Relaxed point defects in Sr2MgTeO6 (I4/m)

Each is one defect in a periodic cell, named by the atoms that it adds and removes. Nearby atoms may have rearranged, and its site needn't be the most stable one. Unless it was free, the lattice is the bulk crystal's, which may come from another functional.

O in place of one Sr atom (Mg6O37Sr11Te6, charge +1, atomic moments summing to 0.8 μB), loosely relaxed in r2SCAN+rVV10:
60
Lattice="8.3426 -2.7809 -3.9801 2.7809 8.3426 -3.9801 8.3426 2.7809 3.9801" pbc="T T T"
Sr 8.34 5.577 -5.963
Sr 11.11 2.792 -5.917
Sr 13.835 5.615 -5.929
O 11.144 5.675 -5.843
O 9.859 4.159 -4.074
O 9.731 1.287 -3.973
O 6.718 1.516 -3.955
Mg 13.896 2.778 -3.969
O 12.544 4.329 -4.003
O 7.016 4.37 -4
Te 5.538 5.577 -3.951
Te 16.692 5.582 -3.962
Mg 8.231 8.256 -3.984
Mg 8.328 -2.715 -3.911
O 12.357 1.48 -3.913
Mg 8.326 2.781 -3.927
Te 11.106 5.605 -3.931
O 4.054 6.791 -3.885
O 15.203 6.772 -3.93
O 9.64 6.835 -3.824
O 6.729 7.053 -3.843
O 17.888 7.068 -3.842
O 12.39 6.979 -3.723
O 8.43 -0.12 -2.093
O 11.22 -0.106 -2.062
Sr 11.165 2.743 -2.056
Sr 5.494 2.809 -2.074
O 5.415 -0.055 -2.048
O 11.032 5.422 -2.018
O 5.531 5.469 -2.037
O 16.65 5.492 -2.041
Sr 8.316 5.639 -2.006
Sr 13.897 5.57 -1.987
Sr 13.857 0.026 -1.884
O 2.845 2.884 -1.897
O 13.881 2.871 -1.921
O 8.43 3.03 -1.87
Sr 11.171 8.289 -1.874
O 8.419 8.479 -1.92
O 13.906 8.478 -1.884
Sr 16.67 2.927 -1.801
O 7.786 0.47 -1.243
O 1.619 1.283 -0.14
O 15.298 1.527 -0.134
O 4.345 1.588 -0.056
O 7.15 6.856 -0.071
O 12.667 6.884 -0.082
Mg 11.069 0.011 -0.013
O 12.645 1.327 -0.042
O 9.876 1.714 -0.003
Te 2.811 2.772 0.024
Te 13.888 2.791 0.018
Te 8.461 2.942 0.011
O 6.74 3.72 0.001
O 12.386 4 0.022
Mg 11.116 5.582 0.033
O 9.841 7.175 -0.012
O 9.449 4.462 0.275
O 8.148 2.473 1.822
Sr 11.18 2.774 2.021

O in place of one Sr atom (Mg6O37Sr11Te6, charge -1, atomic moments summing to 0.8 μB), loosely relaxed in r2SCAN+rVV10:
60
Lattice="8.3426 -2.7809 -3.9801 2.7809 8.3426 -3.9801 8.3426 2.7809 3.9801" pbc="T T T"
Sr 13.884 5.586 -5.964
O 11.198 5.285 -5.885
Sr 8.325 5.5 -5.916
O 9.688 1.218 -4.165
O 12.359 1.447 -4.077
O 6.638 1.566 -4.102
O 4.054 6.711 -4.128
O 9.6 6.72 -4.094
O 15.194 6.774 -4.09
O 6.759 7.038 -4.064
Mg 13.903 2.777 -3.969
Te 5.56 5.548 -3.996
Te 11.11 5.55 -3.999
Te 16.685 5.585 -3.993
O 12.403 6.931 -3.977
O 17.869 7.103 -4.048
Mg 8.311 2.698 -3.929
O 9.871 4.075 -3.928
O 7.053 4.361 -3.89
Mg 2.861 8.296 -3.938
O 12.56 4.276 -3.79
O 7.234 -1.069 -3.571
O 7.941 -0.379 -2.631
O 11.202 0.101 -2.092
O 5.301 0.225 -2.106
Sr 10.981 2.712 -2.068
Sr 13.867 5.618 -2.064
O 5.517 5.691 -2.082
O 11.019 5.703 -2.079
O 16.652 5.671 -2.076
Sr 11.12 8.325 -2.074
Sr 2.785 5.507 -1.97
Sr 8.346 5.558 -2.006
O 14.12 2.54 -1.851
O 2.837 2.66 -1.944
Sr 5.597 2.803 -1.939
O 8.353 2.789 -1.897
O 8.375 8.232 -1.92
O 13.944 8.225 -1.936
O 12.292 3.93 -0.289
Mg 5.614 0.002 -0.081
Mg 11.057 0.002 -0.073
O 6.854 4.023 -0.086
O 1.668 1.204 -0.023
Te 2.779 2.749 -0.01
Te 8.328 2.79 0.006
Te 13.809 2.874 0
O 9.517 4.298 -0.04
Mg 11.11 5.562 -0.034
O 12.841 1.234 0.061
O 4.287 1.563 0.073
O 12.722 6.825 0.057
O 7.127 6.883 0.066
O 9.834 7.17 0.097
O 7.077 1.379 0.172
O 9.839 1.62 0.153
Sr 5.54 2.732 1.919
O 8.292 2.963 1.949
Sr 8.385 5.583 1.937
Sr 11.096 2.797 2

O in place of one Sr atom (Mg6O37Sr11Te6, charge -3, atomic moments summing to 0.9 μB), loosely relaxed in r2SCAN+rVV10:
60
Lattice="8.3426 -2.7809 -3.9801 2.7809 8.3426 -3.9801 8.3426 2.7809 3.9801" pbc="T T T"
Sr 8.349 5.57 -5.987
Sr 11.119 2.742 -5.926
O 11.259 5.303 -5.88
Sr 13.919 5.595 -5.948
O 9.676 1.206 -4.149
O 12.32 1.506 -4.056
O 15.202 6.74 -4.058
O 6.63 1.764 -3.972
Mg 13.904 2.789 -3.973
O 9.953 4.041 -3.951
O 7.138 4.462 -3.953
Te 5.584 5.554 -3.974
Te 11.123 5.576 -4.012
O 4.039 6.653 -4.018
O 9.576 6.694 -4.046
O 17.888 7.049 -3.956
O 6.708 7.102 -3.968
Te 11.128 -0.016 -3.947
Mg 8.342 2.739 -3.91
O 12.615 4.367 -3.868
O 12.364 7.005 -3.939
Mg 2.931 8.265 -3.914
O 7.11 -0.987 -3.009
O 11.188 0.126 -2.059
O 16.629 5.583 -2.071
O 11.041 5.651 -2.074
Sr 11.126 8.354 -2.073
O 5.162 0.333 -1.959
Sr 11.156 2.751 -2.024
O 13.884 2.83 -1.997
Sr 16.667 2.813 -2.015
O 5.562 5.6 -2.049
Sr 8.382 5.566 -1.997
Sr 13.872 5.552 -2
Sr 13.931 0.104 -1.918
O 2.872 2.675 -1.897
Sr 5.59 2.797 -1.878
O 8.363 2.95 -1.903
O 8.447 8.285 -1.922
O 13.908 8.288 -1.912
O 15.653 1.304 -0.44
Mg 11.073 0.023 -0.057
O 12.256 3.974 -0.142
Mg 5.599 0.045 -0.049
O 1.735 1.185 0.025
O 7.143 1.33 0.038
O 9.914 1.661 -0.017
Te 8.368 2.769 -0.01
O 9.491 4.341 0.048
Mg 11.123 5.566 0.012
O 7.181 6.845 -0.042
O 12.774 6.806 0.046
Te 8.369 8.342 -0.01
O 12.705 1.222 0.108
Te 13.858 2.911 0.113
O 6.861 3.982 0.061
O 9.878 7.162 0.083
O 4.34 1.661 0.197
O 8.443 2.679 1.897
Sr 11.097 2.798 1.95

O in place of one Mg atom (Mg5O37Sr12Te6, charge +2), loosely relaxed in r2SCAN+rVV10:
60
Lattice="8.3426 -2.7809 -3.9801 2.7809 8.3426 -3.9801 8.3426 2.7809 3.9801" pbc="T T T"
Sr 13.841 5.631 -5.969
Sr 8.476 5.672 -6.036
Sr 11.118 2.67 -5.819
O 11.256 5.679 -5.8
O 9.682 1.207 -3.999
Mg 8.373 2.754 -3.992
Mg 13.898 2.767 -3.963
O 9.936 4.077 -4.013
O 7.176 4.415 -4.022
Te 5.684 5.495 -3.989
O 18.01 7.263 -4.003
O 6.751 1.541 -3.948
O 12.363 1.472 -3.924
O 12.613 4.33 -3.892
Te 11.139 5.544 -3.914
O 9.641 6.777 -3.944
O 15.386 6.856 -3.918
O 12.403 7.009 -3.872
O 6.605 7.142 -3.946
Sr 11.057 8.34 -2.173
Sr 8.389 -0.067 -2.066
O 5.424 0.028 -2.05
O 16.776 5.558 -2.093
O 5.433 5.654 -2.122
O 11.105 -0.025 -2.043
Sr 13.905 0.08 -2.008
Sr 5.545 2.707 -1.964
O 8.43 2.847 -1.98
Sr 11.136 2.751 -1.975
Sr 8.413 5.503 -1.953
Sr 13.887 5.506 -1.979
O 11.076 5.557 -2.02
O 2.872 2.826 -1.919
O 13.97 2.798 -1.915
O 8.43 8.452 -1.88
O 13.798 8.488 -1.869
Sr 16.691 2.567 -1.82
O 7.119 1.29 -0.201
O 6.851 4.009 -0.157
O 1.641 1.301 -0.059
Te 8.329 2.776 -0.087
O 12.424 4.044 -0.067
O 7.102 6.834 -0.056
Mg 5.546 0.023 -0.017
Mg 11.138 0.043 -0.007
O 12.646 1.357 -0.02
O 9.801 1.563 -0.02
Te 2.821 2.764 0.012
Te 13.882 2.824 0.009
O 9.551 4.263 0.045
Mg 11.119 5.577 0.019
O 12.757 6.886 -0.029
O 9.873 7.195 -0.037
Te 8.311 8.23 0.009
O 11.85 9.4 -0.018
O 4.328 1.603 0.055
O 15.318 1.627 0.108
O 11 10.459 0.104
O 8.144 2.725 1.787
Sr 11.064 2.832 1.934

O in place of one Mg atom (Mg5O37Sr12Te6, charge -2), loosely relaxed in r2SCAN+rVV10:
60
Lattice="8.3426 -2.7809 -3.9801 2.7809 8.3426 -3.9801 8.3426 2.7809 3.9801" pbc="T T T"
Sr 8.505 5.602 -6.083
Sr 13.779 5.645 -6.061
Sr 11.04 2.851 -5.991
O 11.029 5.851 -5.748
Te 11.151 0.087 -3.997
O 9.621 1.255 -4.018
Mg 8.354 2.794 -4.001
Mg 13.871 2.819 -4.017
O 9.953 4.076 -4.003
O 12.624 4.446 -4.03
Te 5.688 5.482 -4.041
Te 16.603 5.539 -3.991
O 15.06 6.67 -4.037
O 17.74 7.015 -3.992
O 6.688 7.11 -3.956
Mg 13.894 8.341 -3.957
O 6.7 1.552 -3.925
O 12.283 1.608 -3.938
O 7.21 4.407 -3.875
Te 11.099 5.621 -3.904
O 9.565 6.774 -3.752
O 12.276 7.135 -3.773
O 3.675 7.337 -3.337
Sr 8.346 -0.043 -2.094
O 11.068 0.05 -2.064
O 5.485 5.549 -2.136
O 16.605 5.537 -2.066
Sr 13.889 5.553 -2.052
O 5.484 -0.027 -2.044
Sr 5.548 2.769 -1.995
Sr 11.101 2.784 -1.96
O 11.123 5.439 -2.005
O 14.204 8.232 -1.951
Sr 10.911 8.421 -2.045
Sr 13.976 0.039 -1.912
Sr 16.674 2.661 -1.888
O 8.422 2.784 -1.939
O 2.88 2.93 -1.948
O 13.855 2.872 -1.924
Sr 8.344 5.566 -1.916
O 8.251 8.337 -1.936
O 12.509 9.383 -0.527
O 7.127 1.263 -0.127
O 12.671 1.304 -0.064
O 1.633 1.423 -0.116
O 6.801 3.979 -0.121
O 12.832 6.769 -0.089
O 9.808 7.152 -0.056
Mg 5.504 0.01 -0.001
O 9.839 1.607 0.041
O 15.307 1.645 -0.009
O 4.331 1.698 0.022
Te 8.311 2.773 -0.039
Te 13.851 2.819 0.01
O 12.34 3.967 0.048
O 9.507 4.292 0.035
Mg 11.124 5.595 0.01
O 7.153 6.773 0.012
O 8.205 2.783 1.83
Sr 11.001 2.796 2.035

O in place of one Mg atom (Mg5O37Sr12Te6, charge -4), loosely relaxed in r2SCAN+rVV10:
60
Lattice="8.3426 -2.7809 -3.9801 2.7809 8.3426 -3.9801 8.3426 2.7809 3.9801" pbc="T T T"
Sr 8.391 5.657 -5.956
O 11.27 5.52 -5.844
O 4.135 6.665 -4.179
O 9.602 1.158 -4.112
O 15.08 6.648 -4.119
Te 11.203 0.081 -3.959
O 12.199 1.69 -4.012
Mg 8.347 2.751 -3.986
Mg 13.875 2.792 -3.973
O 9.971 4.031 -4.044
Te 5.616 5.546 -3.984
Te 11.146 5.543 -3.978
Te 16.649 5.555 -3.952
O 9.616 6.712 -4.016
O 12.348 7.039 -3.955
O 6.766 7.086 -3.953
Mg 13.959 8.318 -3.971
O 6.675 1.57 -3.838
O 7.122 4.399 -3.802
O 12.677 4.389 -3.848
O 17.689 7.063 -3.682
O 6.912 -1.092 -3.58
Sr 8.513 -0.099 -2.073
O 11.07 5.586 -2.077
O 5.44 5.694 -2.082
Sr 2.796 5.753 -2.135
Sr 5.514 8.33 -2.058
O 5.063 0.16 -2.026
O 11.122 0.194 -2.046
O 8.54 2.783 -2.006
Sr 13.91 5.506 -1.954
O 16.433 5.475 -2.021
Sr 11.196 8.159 -2.019
O 2.959 2.728 -1.891
Sr 5.558 2.76 -1.934
Sr 11.054 2.802 -1.914
Sr 8.38 5.505 -1.888
O 14.126 8.157 -1.91
O 8.462 8.286 -1.891
Sr 14.011 0.107 -1.821
O 14.065 2.759 -1.846
O 7.126 1.105 -0.477
O 6.639 4.012 -0.188
O 12.387 4.02 -0.228
Te 8.286 2.678 -0.059
Mg 5.544 0.041 -0.015
O 12.699 1.293 -0.023
O 9.637 4.454 -0.047
O 7.194 6.786 -0.047
O 12.783 6.791 -0.014
O 1.768 1.349 0.104
O 9.926 1.446 0.075
Te 13.831 2.839 0.095
Mg 11.158 5.593 0.052
O 9.881 7.225 0.131
O 4.432 1.772 0.215
Sr 8.368 5.512 1.959
O 7.786 1.956 2.059
Sr 10.814 2.796 2.061
O 8.283 3.236 2.485

O in place of one Mg atom (Mg5O37Sr12Te6, charge +1, atomic moments summing to 0.9 μB), loosely relaxed in r2SCAN+rVV10:
60
Lattice="8.3426 -2.7809 -3.9801 2.7809 8.3426 -3.9801 8.3426 2.7809 3.9801" pbc="T T T"
Sr 13.813 5.641 -5.962
Sr 8.481 5.681 -6.035
Sr 11.114 2.695 -5.798
O 11.2 5.626 -5.793
O 9.666 1.19 -4.005
Mg 8.372 2.75 -3.98
Mg 13.902 2.762 -3.958
O 9.939 4.064 -3.967
O 7.188 4.435 -4.018
Te 5.684 5.501 -3.988
O 17.971 7.283 -3.979
O 12.346 1.492 -3.901
O 6.736 1.558 -3.932
O 12.624 4.337 -3.9
Te 11.14 5.547 -3.922
O 9.628 6.773 -3.931
O 15.366 6.837 -3.918
O 12.399 7.017 -3.867
O 6.587 7.159 -3.918
Sr 11.064 8.337 -2.192
Sr 8.389 -0.093 -2.059
O 5.407 0.008 -2.054
O 5.411 5.65 -2.123
O 16.767 5.562 -2.089
O 11.101 -0.048 -2.045
Sr 13.933 0.087 -2.022
Sr 5.555 2.705 -1.954
Sr 11.129 2.75 -1.968
O 8.425 2.846 -1.977
Sr 8.429 5.491 -1.953
Sr 13.874 5.5 -1.982
O 11.086 5.567 -2.02
O 2.893 2.848 -1.92
O 13.982 2.821 -1.918
O 8.43 8.45 -1.878
O 13.818 8.506 -1.865
O 7.137 1.27 -0.193
O 1.653 1.294 -0.078
Te 8.329 2.771 -0.084
O 6.84 3.994 -0.149
O 12.413 4.033 -0.068
O 7.122 6.819 -0.051
Mg 5.543 0.03 -0.02
Mg 11.139 0.043 -0.012
O 12.665 1.338 -0.047
O 9.819 1.567 -0.04
Te 2.824 2.765 0.013
Te 13.884 2.821 0.004
O 9.553 4.271 0.033
Mg 11.124 5.578 0.02
O 12.771 6.881 -0.042
O 9.883 7.206 -0.026
Te 8.314 8.232 0.009
O 11.81 9.398 -0.035
O 10.979 10.463 0.037
O 4.347 1.622 0.052
O 15.337 1.644 0.093
O 8.217 2.727 1.788
Sr 11.058 2.833 1.926
Sr 8.352 5.344 2.152

O in place of one Mg atom (Mg5O37Sr12Te6, charge -1, atomic moments summing to 0.9 μB), loosely relaxed in r2SCAN+rVV10:
60
Lattice="8.3426 -2.7809 -3.9801 2.7809 8.3426 -3.9801 8.3426 2.7809 3.9801" pbc="T T T"
Sr 8.488 5.603 -6.101
Sr 11.04 2.839 -5.967
Sr 13.865 5.652 -5.957
O 11.042 5.743 -5.772
Te 11.168 0.065 -3.987
O 9.633 1.221 -4.033
Mg 8.353 2.772 -3.983
Mg 13.875 2.805 -3.994
O 9.944 4.05 -3.99
O 12.619 4.425 -3.985
Te 5.684 5.498 -4.011
Te 16.635 5.534 -3.967
O 15.131 6.732 -3.996
O 6.634 7.141 -3.951
Mg 13.889 8.351 -3.956
O 6.712 1.544 -3.917
O 12.285 1.598 -3.95
Te 11.091 5.59 -3.916
O 17.825 6.975 -3.937
O 7.17 4.398 -3.813
O 9.557 6.759 -3.821
O 12.281 7.103 -3.837
O 3.691 7.602 -3.572
Sr 8.358 -0.078 -2.081
O 11.075 0.031 -2.058
O 5.358 5.671 -2.143
Sr 10.9 8.367 -2.102
O 5.439 -0.008 -2.048
Sr 5.552 2.744 -1.987
Sr 11.108 2.771 -1.963
O 11.089 5.487 -2.013
Sr 13.888 5.538 -2.031
O 16.6 5.517 -2.044
Sr 14.001 0.026 -1.889
Sr 16.677 2.645 -1.88
O 8.453 2.759 -1.942
O 13.905 2.843 -1.925
O 2.898 2.887 -1.941
Sr 8.381 5.558 -1.889
O 14.136 8.273 -1.916
O 8.289 8.358 -1.922
O 12.385 9.419 -0.499
O 6.823 3.996 -0.175
O 7.119 1.259 -0.149
O 12.653 1.324 -0.06
O 1.642 1.387 -0.108
O 12.777 6.844 -0.083
Mg 5.498 0.012 -0.008
O 15.306 1.627 0.03
O 4.345 1.69 0.045
Te 8.311 2.762 -0.048
Te 13.862 2.816 0.006
O 12.373 4 -0.008
O 9.536 4.261 0.043
Mg 11.12 5.589 0.012
O 7.118 6.819 -0.03
O 9.797 7.113 -0.026
O 9.826 1.581 0.059
O 8.179 2.779 1.82
Sr 11.043 2.831 1.962

O in place of one Mg atom (Mg5O37Sr12Te6, charge -3, atomic moments summing to 0.9 μB), loosely relaxed in r2SCAN+rVV10:
60
Lattice="8.3426 -2.7809 -3.9801 2.7809 8.3426 -3.9801 8.3426 2.7809 3.9801" pbc="T T T"
Sr 8.418 5.605 -6.004
O 11.261 5.524 -5.831
O 9.627 1.187 -4.11
O 4.127 6.669 -4.12
O 15.109 6.682 -4.136
Te 11.204 0.071 -3.951
O 12.251 1.648 -4.046
Mg 8.344 2.761 -4.003
Mg 13.895 2.779 -3.958
O 9.958 4.045 -4.031
Te 5.609 5.538 -3.983
Te 16.649 5.542 -3.964
Te 11.132 5.558 -3.964
O 9.603 6.723 -4.045
O 6.768 7.074 -3.96
Mg 13.923 8.339 -3.967
O 6.68 1.558 -3.887
O 12.321 7.066 -3.913
O 7.111 4.386 -3.845
O 12.656 4.389 -3.827
O 17.771 7.019 -3.809
Sr 8.481 -0.138 -2.094
O 5.505 5.642 -2.063
O 11.018 5.596 -2.056
Sr 2.793 5.731 -2.113
O 5.143 0.19 -2.023
O 11.129 0.23 -2.036
O 8.507 2.8 -2.023
Sr 11.09 2.807 -1.975
Sr 16.678 2.763 -1.971
Sr 13.902 5.534 -1.955
O 16.463 5.555 -2.037
Sr 5.501 8.306 -2.05
O 2.941 2.683 -1.884
O 14.005 2.733 -1.859
Sr 5.549 2.768 -1.941
Sr 8.358 5.536 -1.946
O 8.47 8.238 -1.901
Sr 11.155 8.189 -1.935
O 14.074 8.181 -1.913
Sr 13.97 0.087 -1.795
O 7.173 1.133 -0.41
O 12.364 4.015 -0.212
Te 8.31 2.689 -0.111
O 6.708 3.948 -0.091
Mg 5.557 0.035 -0.016
O 12.669 1.301 0.024
O 9.557 4.374 -0.009
O 7.169 6.793 -0.021
O 12.757 6.792 0.004
O 1.749 1.362 0.149
O 9.904 1.536 0.06
Te 13.818 2.836 0.083
Mg 11.122 5.557 0.066
O 4.425 1.747 0.223
O 9.844 7.158 0.158
O 15.243 1.669 0.329
O 7.853 2.101 1.858
Sr 10.884 2.784 2.104
O 8.435 3.241 2.534

O in place of one Te atom (Mg6O37Sr12Te5, charge +2), loosely relaxed in r2SCAN+rVV10:
60
Lattice="8.3426 -2.7809 -3.9801 2.7809 8.3426 -3.9801 8.3426 2.7809 3.9801" pbc="T T T"
Sr 8.249 5.52 -6.052
Sr 11.15 2.818 -5.913
O 10.918 5.476 -5.793
Sr 13.745 5.538 -5.811
O 10.575 5.513 -4.388
O 9.642 6.623 -4.215
O 9.841 4.259 -4.093
O 9.703 1.325 -4.018
Mg 8.251 2.751 -4.011
O 7.028 4.366 -3.968
O 15.284 6.792 -4.049
O 12.522 6.958 -3.965
O 17.934 7.021 -4.006
Te 11.104 0.025 -3.949
O 6.798 1.448 -3.928
O 12.377 1.483 -3.937
O 12.618 4.232 -3.907
Te 5.562 5.596 -3.947
O 4.097 6.833 -3.894
O 6.789 7.058 -3.942
Sr 11.161 2.997 -2.097
Sr 8.424 5.567 -2.051
Sr 13.782 5.575 -2.066
O 16.688 5.55 -2.095
Sr 11.179 8.185 -2.099
Sr 8.358 -0.069 -1.953
O 5.51 -0.016 -2.048
O 11.074 0.027 -2.043
Sr 5.582 2.791 -1.99
O 8.413 2.826 -1.96
O 5.58 5.567 -2.025
O 8.488 8.272 -1.958
O 2.793 2.763 -1.877
O 13.996 2.774 -1.901
O 11.085 5.655 -1.93
O 13.906 8.397 -1.888
O 7.146 1.271 -0.061
Mg 11.187 0.041 -0.013
Mg 5.483 0.079 -0.009
O 12.709 1.306 -0.022
O 9.803 1.5 -0.007
O 15.385 1.535 0.04
O 4.252 1.623 0.041
Te 8.364 2.756 -0.044
Te 13.923 2.774 0.015
O 6.899 3.965 -0.028
O 12.463 3.994 -0.025
O 9.621 4.212 -0.007
Mg 5.662 5.533 0.028
O 7.175 6.868 -0.048
O 12.703 6.907 0.048
Te 8.383 8.327 -0.044
O 1.513 1.35 0.067
Mg 11.186 5.558 0.088
O 9.859 7.096 0.055
O 8.369 2.788 1.867
Sr 5.566 2.793 1.983
Sr 11.123 2.786 1.99
Sr 8.362 5.576 1.979
Mg 8.326 2.769 3.846

O in place of one Te atom (Mg6O37Sr12Te5, charge -2, atomic moments summing to 1.8 μB), loosely relaxed in r2SCAN+rVV10:
60
Lattice="8.3426 -2.7809 -3.9801 2.7809 8.3426 -3.9801 8.3426 2.7809 3.9801" pbc="T T T"
Sr 8.402 5.517 -5.853
O 11.142 5.564 -5.903
Sr 11.153 2.871 -5.846
Sr 13.827 5.544 -5.844
O 11.129 5.601 -4.523
O 9.771 3.908 -4.074
O 12.634 4.277 -4.063
O 15.213 6.74 -4.062
O 9.629 6.828 -4.14
Te 11.116 -0.011 -3.963
O 9.585 1.14 -3.979
Mg 8.22 2.729 -3.982
O 7.056 4.405 -3.956
Te 5.55 5.565 -3.96
O 6.686 1.521 -3.903
O 12.299 1.486 -3.945
O 4.041 6.745 -3.941
O 6.728 7.084 -3.876
O 17.859 7.101 -3.859
O 12.483 7.199 -3.947
Sr 11.135 3.059 -2.178
Sr 8.596 5.559 -2.18
Sr 13.619 5.61 -2.199
O 5.474 -0.024 -2.058
O 11.134 -0.044 -2.067
O 5.502 5.475 -2.057
O 16.541 5.504 -2.062
Sr 11.119 8.085 -2.133
Sr 5.562 2.8 -1.985
Sr 16.663 2.822 -2.02
Sr 8.362 -0.094 -1.85
O 2.804 2.761 -1.895
O 13.962 2.825 -1.914
O 8.321 2.859 -1.909
O 11.056 5.552 -1.906
O 8.506 8.377 -1.913
O 13.954 8.43 -1.903
O 7.177 1.281 -0.056
O 7.201 6.819 -0.125
Mg 5.545 0.023 -0.011
Mg 11.213 0.087 -0.024
O 1.617 1.235 0.004
O 12.809 1.225 -0.03
O 4.307 1.612 0.007
O 15.454 1.628 0.025
O 9.885 1.655 -0.044
Te 8.35 2.793 -0.004
Te 13.903 2.78 0.01
O 12.362 3.908 0.011
Mg 5.609 5.538 -0.029
O 12.733 6.827 -0.045
Te 8.367 8.337 0.011
O 6.806 3.925 0.067
O 9.483 4.319 0.081
Mg 11.12 5.565 0.059
O 9.875 7.191 0.128
O 8.334 2.725 1.913
Sr 5.563 2.751 2.003
Sr 11.12 2.768 2.003
Mg 8.338 2.76 3.882

O in place of one Te atom (Mg6O37Sr12Te5, charge -4), loosely relaxed in r2SCAN+rVV10:
60
Lattice="8.3426 -2.7809 -3.9801 2.7809 8.3426 -3.9801 8.3426 2.7809 3.9801" pbc="T T T"
O 11.218 5.581 -6.209
Sr 8.432 5.5 -6.071
Sr 11.243 3.082 -5.873
Sr 13.523 5.532 -5.703
O 9.693 4.156 -4.375
O 9.433 6.639 -4.175
O 4.066 6.659 -4.151
O 15.225 6.743 -4.17
O 9.742 1.348 -4.057
Te 11.159 0.041 -3.982
Mg 8.253 2.789 -3.96
O 12.622 4.114 -3.969
Te 5.625 5.574 -3.97
O 17.843 7.062 -3.945
O 12.477 7.206 -3.872
Mg 8.27 8.323 -3.943
O 7.157 4.473 -3.824
O 6.635 7.179 -3.778
O 12.439 1.401 -3.7
O 6.806 1.458 -3.727
O 10.145 5.372 -3.731
Sr 13.516 5.627 -2.317
Sr 11.21 3.146 -2.186
O 10.978 -0.179 -2.119
O 5.451 5.479 -2.06
O 16.43 5.571 -2.069
Sr 11.191 8.057 -2.072
O 5.507 -0.216 -2.047
Sr 5.6 2.822 -1.987
Sr 16.684 2.911 -1.928
O 3.046 3.001 -1.879
O 8.526 3.022 -1.896
O 14.018 2.983 -1.87
Sr 8.521 5.599 -1.913
O 8.606 8.285 -1.925
O 14.187 8.445 -1.904
Sr 8.365 -0.435 -1.8
O 11.065 5.558 -1.699
O 1.566 1.414 -0.337
O 7.218 1.246 -0.211
O 12.771 1.268 -0.183
Mg 11.156 0.076 -0.053
O 15.405 1.584 -0.115
O 7.222 6.802 -0.111
O 12.866 6.806 -0.118
O 4.307 1.582 -0.039
O 9.974 1.732 -0.017
Te 8.397 2.769 0.003
Te 13.935 2.782 0.021
O 6.849 3.915 0.015
Mg 5.609 5.536 0.013
Te 8.354 8.333 0.001
O 12.437 3.939 0.154
Mg 11.163 5.607 0.163
O 9.853 7.197 0.248
O 9.483 4.319 0.322
O 8.218 2.559 1.883
Sr 5.573 2.725 1.969
Sr 11.155 2.742 2.024
Mg 8.366 2.737 3.853

O in place of one Te atom (Mg6O37Sr12Te5, charge -6), loosely relaxed in r2SCAN+rVV10:
60
Lattice="8.3426 -2.7809 -3.9801 2.7809 8.3426 -3.9801 8.3426 2.7809 3.9801" pbc="T T T"
O 11.936 6.215 -6.716
O 11.033 5.493 -5.78
Sr 11.135 3.044 -5.667
Sr 8.58 5.479 -5.585
Sr 13.728 5.464 -5.525
O 9.683 3.96 -4.027
O 9.627 1.128 -3.885
Mg 8.284 2.692 -3.909
O 12.672 4.105 -3.891
Te 5.526 5.576 -3.95
Te 16.679 5.564 -3.913
O 15.202 6.747 -3.915
O 9.482 6.98 -3.855
Mg 8.214 8.365 -3.903
O 7.048 4.433 -3.791
O 12.541 7.135 -3.833
O 6.799 1.398 -3.653
O 12.383 1.401 -3.667
O 17.811 7.07 -3.702
O 6.541 7.182 -3.727
O 11.15 -0.343 -2.155
Sr 11.133 3.156 -2.242
Sr 8.707 5.536 -2.154
Sr 13.528 5.594 -2.226
Sr 11.058 7.947 -2.179
O 5.458 -0.316 -2.057
Sr 13.828 -0.019 -1.988
Sr 5.585 2.87 -2.006
O 16.464 5.366 -2.014
O 5.328 5.471 -2.047
Sr 16.648 2.818 -1.937
O 3.036 3.256 -1.902
O 14.196 8.471 -1.862
O 8.413 2.965 -1.845
O 14.042 2.999 -1.836
O 8.423 8.573 -1.839
O 11.059 5.49 -1.743
Sr 8.271 -0.347 -1.562
O 1.656 1.425 -0.743
O 12.617 1.364 -0.255
O 7.043 1.38 -0.177
O 4.305 1.595 -0.233
O 7.23 6.8 -0.185
O 12.819 6.79 -0.162
O 12.283 9.382 -0.185
Mg 11.046 10.975 -0.189
O 15.321 1.492 -0.113
Te 2.795 2.767 -0.053
Mg 11.178 0.026 0.005
O 9.793 1.581 0.026
Te 13.908 2.75 0.044
Te 8.317 2.78 0.026
Mg 5.613 5.522 0.032
O 6.837 4 0.081
Mg 11.148 5.616 0.147
O 9.84 7.202 0.089
O 12.467 3.997 0.215
O 9.519 4.241 0.309
O 8.098 2.568 1.893
Sr 11.19 2.636 1.939

O in place of one Te atom (Mg6O37Sr12Te5, charge +1, atomic moments summing to 0.8 μB), loosely relaxed in r2SCAN+rVV10:
60
Lattice="8.3426 -2.7809 -3.9801 2.7809 8.3426 -3.9801 8.3426 2.7809 3.9801" pbc="T T T"
Sr 8.257 5.519 -6.069
Sr 13.893 5.57 -5.972
O 11.041 5.533 -5.746
O 10.63 5.467 -4.357
O 10.022 4.144 -4.161
O 9.607 6.474 -4.153
O 15.228 6.782 -4.082
Te 11.111 0.037 -3.964
O 9.651 1.279 -4.039
Mg 8.255 2.75 -4.018
O 7.068 4.377 -3.977
O 12.924 4.424 -3.988
Te 5.586 5.585 -3.966
O 17.913 7.037 -3.974
O 6.75 1.489 -3.931
O 12.318 1.522 -3.95
O 4.097 6.82 -3.937
O 6.795 7.07 -3.913
O 12.358 7.214 -3.808
O 11.068 0.027 -2.064
O 5.544 5.514 -2.065
O 16.593 5.582 -2.085
Sr 8.373 -0.052 -1.952
O 5.538 -0.045 -2.043
Sr 5.563 2.783 -2.009
O 8.427 2.804 -1.954
Sr 16.682 2.807 -1.997
Sr 11.167 2.862 -2.022
Sr 8.377 5.544 -2.011
Sr 2.823 5.554 -2.014
Sr 13.792 5.614 -2.016
O 2.817 2.779 -1.891
O 13.977 2.766 -1.9
O 10.969 5.432 -1.889
O 8.456 8.294 -1.947
Sr 11.105 8.284 -1.942
O 13.952 8.422 -1.901
O 7.177 1.239 -0.062
O 7.121 6.858 -0.065
Mg 11.193 0.045 -0.03
Mg 5.504 0.08 -0.016
O 1.546 1.327 0.018
O 12.741 1.283 -0.042
O 4.261 1.62 0.041
O 9.856 1.566 0.006
O 15.424 1.575 0.049
Te 8.365 2.753 -0.038
Te 13.926 2.773 0.014
O 6.868 3.932 -0.05
O 12.433 3.966 0.022
O 9.568 4.261 0.006
Mg 5.611 5.487 -0.004
O 12.687 6.906 -0.047
Te 8.344 8.337 -0.017
Mg 11.151 5.573 0.102
O 9.809 7.123 0.088
O 8.326 2.765 1.874
Sr 5.566 2.791 1.979
Sr 11.131 2.79 1.993
Mg 8.331 2.789 3.852
